Relaxed point defects in MgGeAs2 (I-42d)

Each is one defect in a periodic cell, named by the atoms that it adds and removes. Nearby atoms may have rearranged, and its site needn't be the most stable one. Unless it was free, the lattice is the bulk crystal's, which may come from another functional.

As in place of one Mg atom (As25Ge12Mg11, charge +3), relaxed in r2SCAN:
48
Lattice="-8.9438 2.9813 -5.5485 -2.9813 8.9438 5.5485 2.9813 8.9438 -5.5485" pbc="T T T"
Mg -5.886 8.913 -8.256
Ge -3.01 11.811 -8.274
Mg -6.062 14.949 -8.29
As -7.482 7.294 -6.942
As -7.433 13.277 -6.892
As -4.486 10.541 -6.831
Ge -5.976 5.944 -5.637
Mg -8.917 14.955 -5.569
Ge -5.974 11.931 -5.506
Ge -0.046 11.916 -5.453
Ge -5.964 17.909 -5.455
Mg -3.043 8.845 -5.445
As -7.389 4.434 -4.154
As 1.43 7.469 -4.162
As -7.345 10.421 -4.173
As -4.6 13.427 -4.175
As -4.744 7.339 -4.07
As -1.37 10.394 -4.141
As -7.306 16.398 -4.13
Mg -2.966 5.952 -2.784
Ge -6.018 8.967 -2.773
Ge 0.037 9.018 -2.763
Mg -3.001 11.928 -2.79
Mg -8.902 12.012 -2.835
Ge -5.935 14.903 -2.789
Mg -3.019 17.794 -2.816
As -1.461 7.599 -1.455
As -1.464 1.573 -1.377
As -4.437 4.266 -1.428
As -7.537 7.668 -1.398
As -4.486 10.287 -1.411
As -10.463 10.368 -1.391
As -7.421 13.557 -1.396
As -1.471 13.562 -1.429
As -4.499 16.251 -1.348
Mg -5.986 5.962 -0.072
Ge -2.951 8.967 -0.08
Ge -2.949 14.893 -0.085
Mg -0.022 5.973 -0.032
Mg -5.909 11.969 0
As -4.336 7.489 1.281
As -1.596 10.434 1.308
As -1.648 4.522 1.389
As -7.566 10.475 1.401
As -4.255 13.453 1.423
Ge -3.079 6.005 2.71
Ge -2.888 11.888 2.719
As -2.983 8.941 5.545

As in place of one Mg atom (As25Ge12Mg11, charge +1), relaxed in r2SCAN:
48
Lattice="-8.9438 2.9813 -5.5485 -2.9813 8.9438 5.5485 2.9813 8.9438 -5.5485" pbc="T T T"
Ge -3.049 11.838 -8.357
Mg -6.084 14.902 -8.369
Mg -5.867 8.926 -8.315
As -7.462 7.313 -6.995
As -4.482 10.563 -6.875
As -7.462 13.295 -6.868
Ge -6.023 5.919 -5.637
Mg -2.99 8.899 -5.516
Ge -5.972 11.924 -5.51
Mg -8.959 14.923 -5.475
Mg -2.987 14.91 -5.468
Ge -5.834 17.758 -5.525
As -7.462 4.375 -4.229
As -4.69 7.385 -4.205
As -7.331 10.405 -4.161
As -1.377 10.472 -4.176
As 1.449 7.513 -4.143
As -4.605 13.383 -4.108
As -7.249 16.366 -4.133
Mg -2.993 5.981 -2.824
Ge -5.976 8.901 -2.798
Ge 0.024 9.046 -2.795
Mg -8.939 11.911 -2.774
Mg -2.985 11.906 -2.711
Ge -5.938 14.878 -2.747
As -4.609 4.41 -1.492
As -1.474 7.623 -1.461
As -7.416 7.481 -1.443
As -4.495 10.24 -1.378
As -7.449 13.533 -1.385
As -1.447 13.572 -1.38
As -4.452 16.267 -1.384
As -1.59 1.802 -1.298
As -10.292 10.188 -1.298
Mg -0.005 5.978 -0.06
Ge -3.138 3.138 -0.019
Ge -2.966 8.936 -0.007
Mg -5.936 11.935 0.004
Ge -2.924 14.943 -0.046
As -1.674 4.533 1.344
As -4.302 7.482 1.429
As -7.562 10.42 1.388
As -1.652 10.423 1.42
As -4.287 13.476 1.363
Ge -2.949 5.993 2.797
Mg -5.924 8.994 2.823
Ge -3.014 11.938 2.756
As -2.993 8.898 5.361

As in place of one Ge atom (As25Ge11Mg12, charge +1), relaxed in r2SCAN:
48
Lattice="-8.9438 2.9813 -5.5485 -2.9813 8.9438 5.5485 2.9813 8.9438 -5.5485" pbc="T T T"
Mg -6.006 8.921 -8.333
As -4.475 10.577 -6.952
As -7.454 13.256 -6.952
As -7.462 7.289 -6.925
Ge -5.963 5.969 -5.541
Mg -2.964 8.929 -5.534
As -5.965 11.922 -5.542
As -7.316 4.469 -4.177
As 1.359 7.442 -4.192
As -4.607 7.452 -4.156
As -1.327 10.424 -4.15
As -7.321 16.406 -4.163
As -7.325 10.437 -4.134
As -4.608 13.423 -4.142
Ge -5.957 3.009 -2.792
Mg -8.912 5.969 -2.789
Mg -2.986 5.954 -2.767
Ge -5.932 8.94 -2.768
Ge -0.002 8.887 -2.8
Mg -2.972 11.885 -2.762
Mg -8.966 11.966 -2.755
Ge -6.001 14.913 -2.768
As -1.494 1.638 -1.396
As -4.472 4.311 -1.368
As -7.461 7.625 -1.396
As -1.497 7.596 -1.379
As -10.433 10.274 -1.404
As -4.478 10.288 -1.357
As -7.455 13.564 -1.364
As -1.502 13.563 -1.407
As -4.467 16.232 -1.4
Ge -2.969 2.97 0.002
Mg -0.018 5.943 -0.011
Mg -5.958 5.983 -0.033
Ge -2.979 8.943 0.008
Ge -8.952 8.954 0
Mg -5.972 11.927 0.029
Mg -0.021 11.937 0.006
Ge -2.989 14.889 -0.005
As -1.635 4.456 1.406
As -4.33 7.449 1.383
As -7.611 10.425 1.41
As -1.638 10.441 1.387
As -4.332 13.418 1.396
Ge -2.988 5.957 2.757
Mg -5.957 8.938 2.77
Ge -2.99 11.922 2.766
Mg -2.979 8.944 5.518

Ge in place of one Mg atom (As24Ge13Mg11, charge +2), loosely relaxed in r2SCAN:
48
Lattice="-8.9438 2.9813 -5.5485 -2.9813 8.9438 5.5485 2.9813 8.9438 -5.5485" pbc="T T T"
Mg -5.916 8.923 -8.27
Ge -3.017 11.838 -8.302
Mg -6.035 14.941 -8.3
As -7.476 7.285 -6.937
As -4.482 10.549 -6.857
As -7.438 13.278 -6.9
Ge -5.988 5.933 -5.599
Mg -8.925 14.944 -5.563
Mg -3.027 8.87 -5.472
Ge -5.97 11.929 -5.517
Ge -0.022 11.908 -5.49
Ge -5.985 17.917 -5.485
As -7.411 4.418 -4.168
As 1.445 7.495 -4.173
As -7.333 10.424 -4.168
As -4.605 13.427 -4.169
As -4.706 7.367 -4.098
As -1.357 10.407 -4.148
As -7.313 16.403 -4.133
Mg -2.973 5.947 -2.781
Ge -6.003 8.953 -2.776
Ge 0.037 8.999 -2.772
Mg -2.994 11.929 -2.787
Mg -8.914 11.98 -2.814
Ge -5.946 14.904 -2.782
Mg -3.008 17.825 -2.81
As -1.447 1.562 -1.371
As -4.455 4.274 -1.422
As -1.462 7.597 -1.445
As -7.524 7.656 -1.392
As -4.477 10.28 -1.407
As -10.489 10.378 -1.379
As -7.436 13.558 -1.389
As -1.477 13.568 -1.416
As -4.486 16.251 -1.358
Mg -5.985 5.962 -0.06
Ge -2.953 8.957 -0.061
Ge -2.942 14.912 -0.053
Mg -0.013 5.969 -0.025
Mg -5.917 11.957 -0.003
Ge -0.007 17.885 -0.007
As -4.339 7.479 1.302
As -1.598 10.43 1.328
As -1.645 4.512 1.389
As -7.58 10.467 1.39
As -4.268 13.443 1.413
Ge -3.058 6.001 2.725
Ge -2.912 11.888 2.732

One Mg vacancy (As24Ge12Mg11, charge -2), relaxed in r2SCAN:
47
Lattice="-8.9438 2.9813 -5.5485 -2.9813 8.9438 5.5485 2.9813 8.9438 -5.5485" pbc="T T T"
Mg -5.997 9.053 -8.491
As -7.413 7.365 -7.003
As -4.489 10.587 -6.982
As -7.471 13.281 -6.977
Ge -6.001 5.973 -5.551
Mg -2.98 8.966 -5.595
Ge -5.999 11.92 -5.582
As -7.377 4.299 -4.421
As 1.41 7.631 -4.394
As -4.614 7.477 -4.184
As -1.354 10.455 -4.172
As -4.636 13.405 -4.177
As -7.282 16.395 -4.177
As -7.346 10.456 -4.117
Mg -8.906 5.849 -2.941
Ge -5.987 3.027 -2.85
Mg -2.992 5.967 -2.786
Ge -5.974 8.928 -2.775
Ge 0.009 8.899 -2.844
Mg -3 11.919 -2.777
Ge -5.971 14.894 -2.773
Mg -9.057 11.881 -2.638
As -4.486 4.334 -1.401
As -7.464 7.531 -1.44
As -1.494 7.595 -1.39
As -4.489 10.283 -1.361
As -7.467 13.564 -1.372
As -1.507 13.554 -1.397
As -4.459 16.234 -1.388
As -1.293 1.558 -1.142
As -10.588 10.363 -1.126
Ge -2.959 2.962 -0.061
Mg 0.002 5.945 -0.004
Mg -5.948 5.971 0.015
Ge -8.929 8.944 -0.046
Ge -2.981 8.931 0.024
Mg -5.995 11.916 0.044
Mg -0.008 11.921 -0.004
Ge -2.958 14.92 0.031
As -1.658 4.465 1.387
As -4.315 7.444 1.445
As -1.643 10.441 1.421
As -4.322 13.406 1.401
As -7.568 10.372 1.457
Ge -2.911 5.98 2.846
Ge -3.026 11.909 2.839
Mg -5.839 8.991 2.927

Mg in place of one Ge atom (As24Ge11Mg13, charge -2), relaxed in r2SCAN:
48
Lattice="-8.9438 2.9813 -5.5485 -2.9813 8.9438 5.5485 2.9813 8.9438 -5.5485" pbc="T T T"
Mg -5.981 11.913 -11.037
Mg -5.908 8.962 -8.343
Mg -6.033 14.876 -8.321
As -4.41 10.57 -7.046
As -7.566 13.319 -6.979
As -7.45 7.315 -6.945
Ge -5.965 5.948 -5.561
Mg -3.073 8.985 -5.593
Mg -5.97 11.926 -5.566
Ge -0.041 11.936 -5.555
Mg -8.942 8.963 -5.536
Mg -2.972 14.839 -5.46
Mg -8.926 14.903 -5.55
Ge -5.931 17.848 -5.545
As -7.289 4.458 -4.151
As -4.631 7.441 -4.165
As -1.445 10.469 -4.205
As -7.278 16.376 -4.155
As 1.299 7.487 -4.094
As -7.341 10.335 -4.113
As -4.582 13.448 -4.067
Ge -5.915 2.904 -2.835
Mg -2.979 5.962 -2.796
Ge -6.043 8.871 -2.772
Ge -0.077 9.047 -2.784
Mg -8.919 11.847 -2.782
Ge -5.878 14.937 -2.763
Ge 0.012 14.905 -2.751
Mg -2.987 17.89 -2.762
Mg -2.983 11.989 -2.734
As -1.491 1.638 -1.361
As -4.476 4.321 -1.428
As -1.499 7.604 -1.401
As -4.463 10.223 -1.433
As -7.453 13.591 -1.436
As -7.449 7.496 -1.339
As -10.436 10.28 -1.327
As -1.47 13.588 -1.317
As -4.483 16.307 -1.307
Mg -5.924 11.935 -0.122
Ge -2.988 8.929 0.002
Ge -2.976 14.949 0.023
As -7.505 10.434 1.296
As -1.65 4.49 1.356
As -4.324 7.447 1.415
As -1.624 10.415 1.402
As -4.327 13.401 1.362
Ge -2.978 11.914 2.77
